Relaxed structures: amorphous SiO2/HfO2 with an oxide layer of 75% Sc and 25% Te

Each slab has the added oxide between SiO2 below and HfO2 above. Learned potentials melted, quenched and relaxed it. DFT then relaxed only its middle, for up to 12 steps.

A slab (Hf24O109Sc6Si24Te2), relaxed in r2SCAN:
165
Lattice="10.5 0 0 0 10.5 0 0 0 29" pbc="T T F"
O 4.412 6.795 5.251
O 7.144 5.593 5.352
O 6.762 8.245 5.39
O 9.366 8.758 5.399
O 7.743 0.365 5.584
O 1.712 7.989 5.581
O 9.973 4.476 5.833
O 1.966 5.513 5.787
Si 6.051 6.814 5.766
Si 2.872 6.86 5.971
Si 7.913 9.271 5.979
O 7.751 3.126 6.129
Si 8.308 4.665 6.155
Si 0.274 8.526 6.218
O 5.55 1.588 6.26
Si 7.18 1.645 6.46
Si 0.908 4.649 6.692
O 0.64 10.018 6.71
O 3.124 0.401 6.811
O 1.903 3.441 7.215
Si 4.538 0.977 7.378
O 5.881 6.712 7.377
O 10.245 7.582 7.418
O 3.268 7.054 7.549
O 8.402 5.485 7.553
O 7.734 9.245 7.628
Si 1.796 0.036 7.681
O 4.245 4.676 7.753
O 7.498 1.3 8.038
O 0.429 5.288 8.125
Si 4.544 6.226 8.135
Si 3.195 3.532 8.227
Si 9.655 6.299 8.203
O 5.365 10.351 8.228
O 4.045 2.17 8.336
O 1.057 1.199 8.575
Si 6.973 10.341 8.586
O 2.264 9.379 8.726
O 9.147 6.928 9.555
O 2.857 3.909 9.749
O 4.813 6.329 9.717
Si 0.435 1.238 10.082
O 7.235 10.076 10.102
O 9.441 1.818 10.299
Si 1.765 9.134 10.32
O 0.496 10.173 10.545
O 1.291 7.564 10.576
O 1.324 2.238 11.005
O 7.163 6.246 11.029
Si 8.594 6.96 11.049
O 7.051 2.577 11.068
Si 5.566 6.017 11.114
Si 2.214 3.595 11.186
O 1.423 4.967 11.53
O 2.756 9.523 11.544
Si 8.478 2.04 11.61
O 8.512 8.456 11.65
Si 7.57 9.76 11.639
O 5.354 4.534 11.7
Si 0.88 6.463 11.715
Te 5.245 2.638 11.898
O 9.775 6.257 11.892
O 4.909 7.074 12.144
O 8.287 0.539 12.282
O 6.145 9.488 12.343
O 3.211 3.244 12.404
O 9.006 2.906 12.852
Si 5.538 8.201 13.124
O 1.411 7.034 13.159
Sc 2.719 9.688 13.492
O 5.831 2.403 13.652
O 6.864 7.41 13.716
Te 1.171 2.363 14.078
O 4.35 8.734 14.07
O 2.475 1.037 14.407
O 0.862 9.198 14.441
Si 0.688 7.596 14.499
Sc 8.284 2.472 14.687
O 9.644 6.925 14.654
Si 8.093 7.709 14.771
O 8.572 9.214 14.756
O 10.243 1.417 14.953
O 1.523 3.7 15.4
O 6.828 3.857 15.676
O 7.284 1.073 15.825
Sc 5.497 2.26 15.826
O 9.281 3.859 15.809
O 1.406 7.031 15.828
Sc 9.982 10.093 15.826
O 4.277 3.921 15.863
Sc 0.072 5.299 16.046
Sc 5.616 5.439 16.006
O 7.348 7.053 16.042
Hf 2.78 3.683 17.209
O 3.88 1.781 17.266
O 4.053 6.046 17.274
O 0.846 9.696 17.391
Hf 8.056 3.88 17.475
O 9.242 5.804 17.503
O 8.845 9.252 17.472
O 9.008 2.01 17.622
O 1.385 5.285 17.666
O 3.434 9.11 17.66
O 1.379 2.198 17.77
O 6.42 2.359 17.796
O 6.575 5.491 17.818
Hf 2.544 7.293 17.812
O 6.358 9.167 17.847
Hf 7.578 0.493 17.949
Hf 2.435 0.424 18.045
Hf 7.665 7.491 18.047
O 3.823 3.913 18.94
Hf 10.215 9.248 19.143
Hf 10.341 2.211 19.204
O 9.113 3.948 19.236
Hf 5.071 5.592 19.245
Hf 10.424 5.58 19.233
Hf 4.906 9.119 19.238
Hf 5.044 2.215 19.266
O 9.081 0.387 19.437
O 3.825 7.316 19.437
O 1.166 7.432 19.368
O 9.134 7.487 19.41
O 3.839 0.419 19.489
O 6.351 0.5 19.643
O 1.147 0.381 19.672
O 6.351 7.354 19.657
O 1.033 3.901 19.784
O 6.198 3.907 19.818
O 10.444 2.163 21.334
O 10.443 5.662 21.334
O 10.443 9.163 21.334
O 5.19 2.165 21.358
O 5.19 5.664 21.357
O 5.189 9.163 21.358
O 2.472 2.157 21.543
O 7.717 2.166 21.542
O 2.471 5.659 21.541
O 7.717 5.663 21.542
O 2.472 9.159 21.544
O 7.715 9.164 21.544
Hf 1.358 0.408 21.822
Hf 6.602 0.415 21.839
Hf 1.358 3.908 21.819
Hf 6.602 3.914 21.84
Hf 1.357 7.409 21.819
Hf 6.602 7.413 21.839
Hf 3.938 2.157 22.941
Hf 9.194 2.163 22.922
Hf 3.937 5.658 22.939
Hf 9.194 5.662 22.921
Hf 3.938 9.158 22.941
Hf 9.194 9.162 22.922
O 5.233 0.412 23.314
O 10.485 0.413 23.29
O 5.233 3.912 23.315
O 10.488 3.91 23.29
O 5.233 7.409 23.314
O 10.487 7.413 23.288
O 2.789 0.408 23.362
O 8.046 0.416 23.357
O 2.79 3.908 23.357
O 8.048 3.915 23.358
O 2.79 7.407 23.357
O 8.048 7.413 23.356

A slab (Hf24O109Sc6Si24Te2), relaxed in r2SCAN:
165
Lattice="10.5 0 0 0 10.5 0 0 0 29" pbc="T T F"
O 4.008 6.889 5.194
O 0.987 2.714 5.332
O 1.86 5.415 5.32
O 1.375 8.033 5.378
O 0.278 0.039 5.524
O 5.607 4.732 5.564
O 6.736 7.254 5.579
O 9.162 8.438 5.732
Si 2.464 6.873 5.791
O 5.872 1.86 5.915
Si 5.41 6.345 5.888
Si 0.933 4.253 5.953
Si 0.179 8.973 6.031
O 9.908 4.815 6.059
Si 1.073 1.298 6.184
O 6.916 9.828 6.177
O 2.594 0.757 6.405
Si 6.163 3.413 6.381
O 7.766 3.491 6.4
Si 7.649 8.38 6.37
Si 6.219 0.589 6.912
Si 8.824 4.387 7.199
O 2.664 7.051 7.411
O 1.383 4.031 7.483
O 5.21 6.527 7.487
O 4.829 0.07 7.608
O 0.377 8.959 7.629
O 0.527 1.597 7.713
Si 3.307 0.58 7.86
O 5.564 3.476 7.882
O 8.032 5.595 7.879
O 7.292 1.156 8.024
O 7.77 8.082 7.98
Si 3.836 6.4 8.338
O 9.531 3.603 8.44
O 3.392 2.081 8.482
Si 0.557 3.048 8.462
O 3.46 4.846 8.46
Si 4.21 3.451 8.746
O 2.446 10.055 8.822
Si 8.078 6.831 8.932
Si 1.182 9.095 9.037
O 1.417 7.536 9.473
O 9.526 6.653 9.609
Si 7.278 0.876 9.667
O 4.069 7.09 9.75
O 1.062 2.812 9.939
O 7.333 9.796 10.012
O 5.851 1.409 10.231
O 7.162 7.155 10.246
O 4.449 3.578 10.339
Si 0.418 6.669 10.367
O 0.619 9.641 10.493
O 8.414 1.601 10.603
O 1.027 5.254 10.698
Si 6.877 8.591 10.981
Si 5.586 2.76 11.097
O 6.962 3.626 11.111
Si 0.763 3.74 11.227
Si 4.115 7.558 11.306
O 5.333 8.656 11.397
O 9.686 3.679 11.623
O 2.764 8.399 11.61
Si 8.299 2.862 11.673
O 0.248 7.465 11.838
Si 1.245 8.881 11.83
O 4.345 6.357 12.327
O 1.75 3.34 12.365
O 7.783 8.705 12.376
O 5.05 2.34 12.564
O 7.939 5.634 13.09
Sc 9.103 7.069 13.249
O 1.149 9.554 13.237
O 7.929 2.643 13.255
O 9.248 0.208 13.424
Sc 3.194 2.878 13.574
Si 8.049 9.737 13.726
Sc 4.754 5.694 14.123
O 6.727 0 14.274
Hf 6.174 2.014 14.324
O 6.014 4.147 14.334
Sc 0.479 0.45 14.439
O 3.256 4.558 14.589
O 1.693 2.091 14.698
Hf 7.988 4.506 14.723
O 8.485 8.467 14.714
O 4.351 1.727 14.99
O 9.542 6.094 15.006
O 5.081 7.512 15.075
O 9.675 3.338 15.464
Te 0.96 4.201 15.59
O 1.937 10.279 16.007
O 9.856 0.31 16.13
O 7.155 2.655 16.092
O 7.22 5.708 16.247
Te 5.361 8.804 16.324
Sc 2.928 1.489 16.36
Hf 8.745 7.264 16.439
O 1.718 3.116 16.97
Hf 8.942 1.859 17.086
O 0.84 5.545 17.056
O 7.011 8.253 17.068
O 10.321 8.188 17.346
Hf 0.76 10.02 17.567
O 4.595 1.604 17.762
O 4.674 7.746 17.779
O 4.937 4.679 17.903
O 9.626 3.533 17.987
Hf 6.154 2.831 18.053
Hf 6.431 6.11 18.151
O 2.211 0.82 18.446
O 7.5 1.505 18.379
O 8.455 6.434 18.362
O 10.192 0.925 18.504
Hf 0.937 6.847 18.508
Sc 0.887 2.526 18.801
O 1.963 8.634 18.809
O 7.154 4.404 19.066
O 2.679 6.227 19.358
Hf 3.787 1.287 19.593
Hf 3.865 4.632 19.648
Hf 9.094 4.665 19.574
Hf 3.773 8.077 19.613
O 2.642 3.088 19.688
O 4.564 9.905 19.949
O 5.159 2.867 20.015
O 10.434 6.201 20.033
O 5.199 6.466 20.005
O 10.345 3.22 20.256
O 9.099 1.188 21.746
O 9.103 4.69 21.743
O 9.099 8.199 21.743
O 3.849 1.185 21.757
O 3.849 4.684 21.757
O 3.845 8.192 21.758
O 1.131 1.189 21.948
O 1.131 4.687 21.945
O 6.377 4.689 21.943
O 6.375 8.189 21.944
O 6.377 1.186 21.951
O 1.128 8.191 21.95
Hf 0.016 2.937 22.228
Hf 5.263 2.937 22.237
Hf 0.018 6.438 22.226
Hf 5.262 6.438 22.238
Hf 0.014 9.941 22.23
Hf 5.26 9.938 22.24
Hf 2.6 1.186 23.343
Hf 7.854 1.187 23.333
Hf 2.599 4.684 23.341
Hf 7.853 4.689 23.328
Hf 2.598 8.188 23.344
Hf 7.852 8.19 23.329
O 3.897 2.934 23.713
O 9.147 2.94 23.699
O 3.897 6.437 23.713
O 9.15 6.441 23.696
O 3.896 9.937 23.718
O 9.148 9.941 23.706
O 1.452 2.938 23.764
O 6.707 2.942 23.759
O 1.455 6.436 23.759
O 6.708 6.44 23.757
O 1.453 9.939 23.764
O 6.706 9.936 23.762

A slab (Hf24O109Sc6Si24Te2), relaxed in r2SCAN:
165
Lattice="10.5 0 0 0 10.5 0 0 0 29" pbc="T T F"
O 7.545 0.778 5.199
O 10.329 0.141 5.316
O 1.851 8.677 5.427
O 4.796 1.503 5.543
O 2.401 5.958 5.645
O 2.276 0.732 5.693
O 6.737 3.185 5.711
Si 8.825 0.057 5.928
O 4.416 7.71 5.929
O 8.548 8.969 5.923
Si 6.364 1.635 5.957
Si 1.202 10.078 6.021
O 6.147 5.694 6.123
Si 2.773 7.508 6.081
O 2.776 3.269 6.203
Si 3.366 1.736 6.31
Si 2.027 4.667 6.613
O 0.393 4.509 6.659
Si 6.69 4.343 6.824
O 9.346 6.672 6.864
Si 5.548 6.995 6.885
Si 8.456 7.984 7.189
O 8.212 4.478 7.367
O 6.854 7.806 7.397
O 8.913 0.657 7.46
O 6.475 1.238 7.539
Si 9.656 5.201 7.475
O 0.888 9.844 7.611
O 2.497 7.604 7.68
O 3.584 1.217 7.826
O 5.593 3.934 7.966
O 2.55 5.073 8.101
O 4.798 6.534 8.245
Si 7.773 1.135 8.522
O 9.142 8.653 8.493
Si 3.217 6.475 8.591
Si 0.05 9.358 8.914
O 10.115 5.268 9.022
Si 3.601 1.543 9.409
O 7.336 10.366 9.549
Si 5.478 3.942 9.628
O 2.186 2.268 9.739
O 7.992 2.076 9.833
O 4.863 2.465 9.842
O 0.841 8.277 9.786
O 10.286 0.024 9.995
O 3.006 6.878 10.106
O 6.944 4.24 10.224
O 3.842 0.223 10.334
O 4.56 4.878 10.622
Si 10.218 5.168 10.614
O 0.085 3.623 10.809
Si 1.67 7.407 10.825
Si 7.432 0.834 10.852
Si 1.419 2.778 11.085
O 8.849 5.64 11.302
O 0.825 6.129 11.271
Si 10.299 0.294 11.578
Si 7.544 4.775 11.64
O 6.094 0.755 11.74
Si 4.577 0.09 11.796
O 0.837 1.459 11.833
O 8.677 0.584 11.911
O 2.407 3.522 12.065
O 2.174 8.277 12.076
Si 4.865 5.256 12.21
O 4.714 9.007 12.159
O 6.423 5.756 12.273
O 7.932 3.563 12.643
O 3.992 6.501 12.8
O 3.689 0.793 12.946
Si 3.59 8.064 12.857
O 0.048 9.86 12.887
O 4.748 4.04 13.262
Sc 3.284 2.683 13.537
Hf 8.944 10.447 14.113
O 10.203 3.841 14.214
O 3.232 8.562 14.349
O 8.102 1.687 14.505
O 1.628 1.854 14.498
Sc 1.732 10.43 14.466
Te 8.378 3.562 14.597
O 7.766 9.028 14.566
O 2.887 3.835 15.362
O 10.234 10.482 15.562
Te 4.161 5.158 15.743
Hf 0.881 3.191 15.819
O 8.835 6.42 15.965
O 2.989 10.455 15.959
O 2.802 6.426 16.072
O 5.662 7.503 16.139
Hf 7.565 7.956 16.192
O 9.434 2.987 16.397
Hf 3.646 8.45 16.375
O 1.045 1.714 17.298
Sc 9.432 1.215 17.373
O 0.829 4.548 17.507
O 7.441 9.63 17.524
O 4.407 4.594 17.569
O 1.972 8.924 17.603
O 4.338 1.805 17.713
O 7.545 1.822 17.7
Hf 9.415 5.615 17.729
O 4.513 9.7 17.838
Hf 2.684 0.619 17.93
O 7.577 4.619 17.852
O 4.082 7.071 18.063
Hf 5.994 0.739 18.204
O 7.983 7.136 18.225
Sc 2.234 6.067 18.346
Sc 6.033 6.019 18.404
O 0.277 6.961 18.46
O 9.574 2.145 19.187
Hf 4.214 3.29 19.327
Hf 7.794 3.257 19.306
O 2.52 2.162 19.405
Sc 0.782 3.265 19.366
Hf 0.923 8.618 19.358
Hf 7.673 8.728 19.387
Hf 4.184 8.462 19.487
O 5.97 2.192 19.639
O 9.561 9.57 19.634
O 9.465 4.689 19.714
O 5.989 7.531 19.714
O 2.58 4.685 19.753
O 2.542 10.041 19.777
O 6.11 10.052 19.847
O 5.891 4.708 19.851
O 2.442 7.415 19.903
O 0.766 3.559 21.485
O 4.268 3.558 21.483
O 7.77 3.56 21.481
O 0.759 8.81 21.478
O 4.269 8.808 21.478
O 7.779 8.81 21.478
O 0.767 0.837 21.672
O 4.268 0.834 21.674
O 7.77 0.837 21.669
O 0.765 6.084 21.674
O 4.266 6.083 21.675
O 7.767 6.086 21.67
Hf 2.514 4.969 21.968
Hf 6.017 4.97 21.965
Hf 9.515 4.967 21.965
Hf 2.515 10.223 21.961
Hf 6.02 10.221 21.959
Hf 9.518 10.218 21.963
Hf 0.766 2.303 23.067
Hf 4.268 2.305 23.064
Hf 7.77 2.304 23.063
Hf 0.764 7.557 23.062
Hf 4.267 7.556 23.061
Hf 7.769 7.556 23.061
O 2.517 3.598 23.44
O 6.019 3.598 23.436
O 9.513 3.596 23.439
O 2.513 8.849 23.429
O 6.02 8.848 23.429
O 9.518 8.847 23.441
O 2.517 1.157 23.488
O 6.019 1.156 23.488
O 9.517 1.153 23.49
O 2.515 6.409 23.49
O 6.017 6.408 23.488
O 9.514 6.404 23.49

A slab (Hf24O109Sc6Si24Te2), relaxed in r2SCAN:
165
Lattice="10.5 0 0 0 10.5 0 0 0 29" pbc="T T F"
O 3.939 5.173 5.349
O 6.318 6.711 5.326
O 8.316 8.392 5.505
O 9.181 1.003 5.646
O 1.421 1.264 5.58
O 1.202 4.577 5.645
O 3.978 0.631 5.781
O 8.992 4.563 5.843
O 5.67 9.144 5.813
O 0.269 9.429 5.781
O 10.44 6.802 5.852
O 6.534 1.057 6.005
Si 5.37 5.598 6.018
Si 6.825 8.054 6.088
Si 0.126 0.5 6.164
O 6.305 4.277 6.174
Si 2.709 4.539 6.237
Si 9.786 8.22 6.211
Si 10.389 5.257 6.325
Si 2.78 1.459 6.449
Si 5.329 0.082 6.455
O 3.137 3.019 6.534
Si 7.97 1.132 6.728
Si 7.769 4.099 6.833
O 8.038 2.604 7.363
O 4.993 6.322 7.419
O 2.613 5.385 7.621
O 7.034 8.044 7.716
O 0.086 0.824 7.776
O 9.595 8.329 7.827
O 8.042 10.459 7.84
O 2.591 0.856 7.95
O 10.423 5.112 7.96
O 5.168 0.045 8.078
O 7.86 4.992 8.182
Si 8.206 8.943 8.405
Si 3.793 6.082 8.462
Si 1.27 0.757 8.877
Si 9.235 4.966 9.052
O 3.113 7.457 9.062
O 1.443 9.726 9.462
O 4.18 5.055 9.642
Si 5.066 0.167 9.694
O 1.092 1.866 10.004
O 9.649 3.685 9.95
Si 2.642 8.738 9.972
O 8.29 8.743 10.005
O 4.547 1.663 10.104
O 9.083 6.192 10.106
O 3.96 9.607 10.222
O 1.63 4.468 10.298
O 6.4 10.429 10.521
Si 0.558 3.26 10.666
Si 3.128 4.726 10.833
Si 8.667 7.465 10.943
O 2.056 8.233 11.416
Si 4.677 2.318 11.57
O 3.519 3.438 11.68
O 6.13 2.982 11.819
O 3.422 5.963 11.852
O 7.335 7.361 11.924
O 9.833 8.043 11.904
Sc 7.442 9.91 12.098
O 0.497 3.078 12.252
O 8.841 0.728 12.51
O 0.793 6.031 12.642
O 4.16 1.408 12.819
O 8.476 3.788 12.892
Te 2.293 7.051 12.867
Si 6.897 3.709 13.083
O 6.415 5.261 13.208
Si 7.192 6.643 13.465
Si 9.638 7.941 13.525
Sc 10.181 4.506 13.553
O 6.26 10.283 13.617
Sc 2.291 1.943 13.818
O 8.869 6.46 13.83
O 8.453 8.949 13.81
O 0.706 0.792 14.105
Te 9.439 1.402 14.143
O 6.419 2.874 14.391
O 1.792 3.768 14.387
O 0.463 8.395 14.369
Hf 5.33 1.228 14.594
O 6.433 7.472 14.586
O 3.448 1.134 15.314
Sc 7.05 9.247 15.293
O 1.034 6.276 15.383
O 8.775 0.223 15.554
O 9.786 3.951 15.608
Si 1.093 7.822 15.821
Hf 1.172 4.388 16.119
O 5.867 0.17 16.171
O 2.582 8.224 16.284
O 0.13 8.344 17.081
O 2.009 2.847 17.179
Sc 4.013 0.277 17.26
O 7.892 8.873 17.287
O 7.638 2.104 17.381
O 2.486 5.436 17.436
O 7.816 5.532 17.419
O 4.997 5.509 17.492
O 4.878 8.816 17.508
Hf 8.767 0.446 17.619
O 10.127 1.959 17.558
O 4.765 2.133 17.575
O 10.342 5.446 17.63
Hf 8.905 3.742 17.718
Hf 3.783 7.136 17.711
Hf 8.915 7.143 17.885
Sc 3.732 3.819 17.971
O 2.164 0.179 18.473
Hf 1.15 2.076 18.875
Hf 6.237 2.015 18.956
Hf 6.363 5.479 18.989
Hf 1.06 9.048 18.977
Hf 6.266 9.02 18.98
O 7.418 0.237 19.094
Hf 1.203 5.484 19.103
O 2.257 7.382 19.061
O 7.492 3.758 19.208
O 10.138 0.014 19.283
O 7.47 7.275 19.264
O 4.949 0.21 19.381
O 10.224 3.709 19.405
O 2.284 3.757 19.465
O 5.029 3.789 19.513
O 4.94 7.201 19.462
O 10.198 7.299 19.459
O 0.851 1.978 21.095
O 6.101 1.979 21.097
O 0.851 5.488 21.093
O 6.101 5.484 21.097
O 0.853 8.986 21.094
O 6.102 8.985 21.097
O 3.574 1.989 21.291
O 8.823 1.99 21.291
O 3.574 5.488 21.292
O 8.822 5.488 21.289
O 3.574 8.987 21.29
O 8.825 8.987 21.29
Hf 4.689 0.238 21.58
Hf 9.939 0.238 21.578
Hf 4.688 3.739 21.583
Hf 9.937 3.74 21.58
Hf 4.689 7.239 21.58
Hf 9.939 7.238 21.578
Hf 2.103 1.985 22.679
Hf 7.354 1.986 22.681
Hf 2.102 5.487 22.679
Hf 7.354 5.487 22.681
Hf 2.103 8.986 22.679
Hf 7.355 8.986 22.68
O 0.811 3.739 23.049
O 0.81 0.238 23.051
O 3.251 0.237 23.104
O 6.061 0.238 23.053
O 8.502 0.237 23.103
O 3.251 3.737 23.107
O 6.06 3.737 23.055
O 8.502 3.739 23.107
O 0.81 7.239 23.051
O 3.251 7.237 23.105
O 6.06 7.241 23.053
O 8.502 7.236 23.105

A slab (Hf24O109Sc6Si24Te2), relaxed in r2SCAN:
165
Lattice="10.5 0 0 0 10.5 0 0 0 29" pbc="T T F"
O 1.486 5.811 5.094
O 1.448 0.438 5.388
O 2.027 2.975 5.35
O 0.643 8.482 5.451
O 9.312 0.175 5.769
O 3.98 1.221 5.766
O 10.128 4.132 5.847
Si 1.259 4.335 5.808
O 6.756 0.891 5.931
Si 1.515 7.2 6.003
O 5.111 9.277 6.012
Si 0.287 9.986 6.01
Si 2.407 1.551 6.084
O 3.102 7.544 6.217
Si 5.26 0.381 6.336
Si 8.188 0.898 6.743
Si 4.492 8.036 6.895
O 7.865 5.227 7.024
O 8.543 2.497 7.07
Si 9.067 4.085 7.103
O 5.612 6.841 7.091
O 1.867 4.511 7.311
O 0.76 6.857 7.41
O 0.387 9.993 7.633
O 2.063 1.444 7.714
O 5.217 0.581 7.937
Si 6.961 6.324 7.889
O 8.077 10.421 8.088
Si 0.943 5.465 8.231
O 7.754 7.709 8.322
O 10.018 4.666 8.354
O 4.125 8.691 8.352
Si 0.948 0.635 8.635
Si 7.692 9.163 8.999
Si 4.861 9.972 9.045
O 10.453 1.722 9.357
O 6.937 5.717 9.388
O 1.716 5.671 9.614
O 6.251 9.45 9.632
O 1.436 10.299 9.902
O 3.936 10.31 10.301
O 8.562 8.949 10.372
O 2.333 8 10.715
Sc 8.154 6.593 10.773
Si 1.326 6.683 10.814
Si 2.556 9.624 10.812
Si 9.848 1.882 10.874
O 10.264 6.862 10.879
O 8.558 0.919 11.019
O 9.237 3.358 11.159
Si 8.343 9.963 11.657
O 6.735 7.413 11.868
O 0.447 1.487 12.03
O 2.075 6.081 12.175
O 6.739 3.326 12.274
O 4.223 4.357 12.253
Si 8.29 3.857 12.396
O 2.444 9.825 12.392
O 6.883 9.968 12.402
O 8.274 5.458 12.489
Si 6.273 8.509 12.922
O 9.343 9.616 12.855
Si 2.975 5.027 13.055
Si 5.482 3.832 13.165
Sc 2.915 7.897 13.244
O 4.73 8.53 13.271
Te 0.701 0.256 13.518
O 1.962 3.932 13.639
O 8.91 3.309 13.779
O 4.774 2.715 14.129
O 5.967 4.99 14.206
O 3.55 5.997 14.198
O 7.165 8.281 14.32
O 1.853 1.491 14.547
Sc 7.479 6.252 14.483
O 9.73 0.923 14.587
Sc 8.049 10.189 14.642
O 1.64 8.156 14.71
O 6.714 1.091 14.98
Si 1.821 3.051 14.978
Si 9.307 3.874 15.241
O 9.035 5.434 15.356
O 0.323 3.334 15.589
Te 5.248 1.861 15.808
Sc 4.65 5.43 15.986
O 2.83 3.392 16.192
Si 2.151 8.243 16.228
O 8.572 2.933 16.355
Sc 9.916 1.343 16.534
O 6.462 6.276 16.457
O 3.159 6.95 16.539
O 2.719 9.751 16.454
O 8.577 10.254 16.54
O 5.865 3.481 16.634
O 1.146 8.057 17.56
O 1.066 1.472 17.87
O 6.421 1.256 18.008
O 3.812 4.938 18.074
Hf 7.517 6.775 18.13
O 6.36 8.561 18.106
O 3.646 1.464 18.225
Hf 7.63 3.042 18.212
O 1.146 4.901 18.165
O 8.886 8.267 18.166
Hf 2.353 3.206 18.318
O 8.514 4.934 18.261
O 8.944 1.444 18.352
Hf 7.673 10.089 18.411
Hf 2.499 10.262 18.373
Hf 2.401 6.569 18.479
O 3.478 8.443 18.621
O 6.107 6.497 19.541
O 6.133 3.289 19.592
Hf 10.124 4.924 19.648
O 0.885 10.064 19.625
Hf 5.062 1.399 19.679
Hf 10.199 8.326 19.673
Hf 5.079 8.461 19.72
Hf 10.35 1.415 19.762
O 0.905 3.12 19.846
Hf 4.901 4.879 19.781
O 0.868 6.709 19.87
O 6.176 10.203 19.985
O 3.579 3.214 20.111
O 8.864 3.171 20.116
O 8.883 10.091 20.129
O 3.6 6.512 20.199
O 8.851 6.657 20.159
O 3.669 10.306 20.169
O 4.769 1.404 21.815
O 10.015 1.414 21.803
O 4.772 4.907 21.812
O 10.017 4.911 21.806
O 4.773 8.399 21.818
O 10.02 8.408 21.807
O 2.242 1.4 21.999
O 7.488 1.414 22.007
O 2.242 4.899 22.001
O 7.49 4.916 22.012
O 2.246 8.398 22.006
O 7.491 8.411 22.01
Hf 3.358 3.151 22.292
Hf 8.604 3.164 22.291
Hf 3.36 6.647 22.296
Hf 8.606 6.663 22.296
Hf 3.358 10.15 22.297
Hf 8.603 10.163 22.29
Hf 0.768 1.402 23.387
Hf 6.02 1.409 23.4
Hf 0.77 4.9 23.39
Hf 6.019 4.91 23.402
Hf 0.771 8.4 23.391
Hf 6.021 8.407 23.405
O 1.918 3.148 23.814
O 4.726 3.159 23.769
O 7.168 3.161 23.822
O 9.976 3.159 23.763
O 1.915 6.647 23.815
O 4.723 6.651 23.778
O 7.168 6.663 23.828
O 9.974 6.658 23.769
O 1.913 10.149 23.814
O 4.722 10.156 23.776
O 7.165 10.161 23.82
O 9.973 10.163 23.761
